Relaxed structures: P42/mnm RuO2(100) on Immm V3B4(001)

2 cells of RuO2(100) on 3 of V3B4(001), with [001] along [010]; the film is strained by −0.4% and −2.8% in the plane and +1.9% along its normal. The learned potential PET-MAD placed the film on the substrate, for up to three pairs of terminations. DFT then relaxed up to 6 Å on each side of the interface, with the rest of the substrate held and the rest of the film rigid, and the same atoms of each slab alone.

The interface (24 B, 24 O, 12 Ru and 18 V atoms), relaxed in r2SCAN+rVV10:
78
Lattice="0 3.0219 0 -8.9014 0 0 0 0 40.32" pbc="T T F"
V -5.933 1.509 7.265
V -2.966 1.509 7.265
V 0.001 1.509 7.265
B -7.416 3.016 7.784
B -4.449 3.016 7.784
B -1.482 3.016 7.784
B -5.934 3.021 8.751
B -2.967 3.021 8.751
B 0 3.021 8.751
V -7.418 1.51 9.65
V -4.451 1.51 9.65
V -1.484 1.51 9.65
B -5.935 3.02 10.481
B -2.968 3.02 10.481
B -0.001 3.02 10.481
B -7.418 0 11.414
B -4.451 0 11.414
B -1.484 0 11.414
V -5.934 1.511 12.083
V -2.967 1.511 12.083
V 0 1.511 12.083
V -7.418 0 13.723
V -4.451 0 13.723
V -1.484 0 13.723
B -5.928 1.511 14.375
B -2.958 1.511 14.402
B -0.011 1.511 14.39
B -7.415 1.511 15.297
B -4.439 1.511 15.317
B -1.491 1.511 15.35
V -5.923 0 16.137
V -2.95 0 16.221
V -0.005 0 16.173
B -7.416 1.511 17.007
B -4.445 1.511 17.043
B -1.503 1.511 17.144
B -5.971 1.511 17.939
B -0.001 1.511 17.871
B -2.961 1.511 18.063
V -7.474 0 18.599
V -4.521 0 18.564
V -1.364 0 18.982
O -8.567 0.001 20.067
O -4.53 0.001 20.308
Ru -3.227 1.512 20.41
Ru -7.412 1.512 20.822
O -1.976 0.001 20.881
O -6.508 0.001 21.683
O -8.791 1.512 22.136
O -4.142 1.512 22.23
Ru -0.806 0.001 22.917
Ru -5.113 0.001 23.038
O -1.723 1.512 23.779
O -6.067 1.513 23.885
O -8.384 0.001 24.329
O -3.851 0.001 24.421
Ru -7.466 1.512 25.214
Ru -2.979 1.512 25.271
O -6.577 0.001 26.163
O -2.127 0.001 26.163
O -8.805 1.516 26.601
O -4.354 1.516 26.601
Ru -5.202 3.016 27.523
Ru -0.751 3.016 27.523
O -6.071 1.505 28.417
O -1.62 1.505 28.417
O -8.296 3.019 28.91
O -3.845 3.019 28.91
Ru -7.415 1.508 29.809
Ru -2.964 1.508 29.809
O -6.532 3.019 30.704
O -2.081 3.019 30.704
O -8.731 1.507 31.233
O -4.28 1.507 31.233
Ru -5.266 3.015 32.091
Ru -0.816 3.015 32.091
O -5.834 1.503 33.061
O -1.383 1.503 33.061

The strained slab of P42/mnm RuO2(100) alone (24 O and 12 Ru atoms), relaxed in r2SCAN+rVV10:
36
Lattice="0 3.0219 0 -8.9014 0 0 0 0 26.88" pbc="T T F"
O -7.972 0.004 6.747
O -3.521 0.004 6.747
Ru -7.448 1.515 7.737
Ru -2.998 1.515 7.737
O -6.453 0.004 8.59
O -2.002 0.004 8.59
O -8.709 1.515 9.13
O -4.258 1.515 9.13
Ru -5.152 0.004 10.021
Ru -0.702 0.004 10.021
O -6.052 1.515 10.907
O -1.601 1.515 10.907
O -8.279 0.004 11.413
O -3.828 0.004 11.413
Ru -7.401 1.515 12.308
Ru -2.95 1.515 12.308
O -6.531 0.004 13.218
O -2.08 0.004 13.218
O -8.758 1.519 13.656
O -4.308 1.519 13.656
Ru -5.156 3.019 14.578
Ru -0.705 3.019 14.578
O -6.025 1.508 15.471
O -1.574 1.508 15.471
O -8.25 0 15.964
O -3.799 0 15.964
Ru -7.369 1.511 16.863
Ru -2.918 1.511 16.863
O -6.486 0.001 17.759
O -2.035 0.001 17.759
O -8.685 1.51 18.288
O -4.234 1.51 18.288
Ru -5.22 3.018 19.145
Ru -0.77 3.018 19.145
O -5.788 1.506 20.116
O -1.337 1.506 20.116
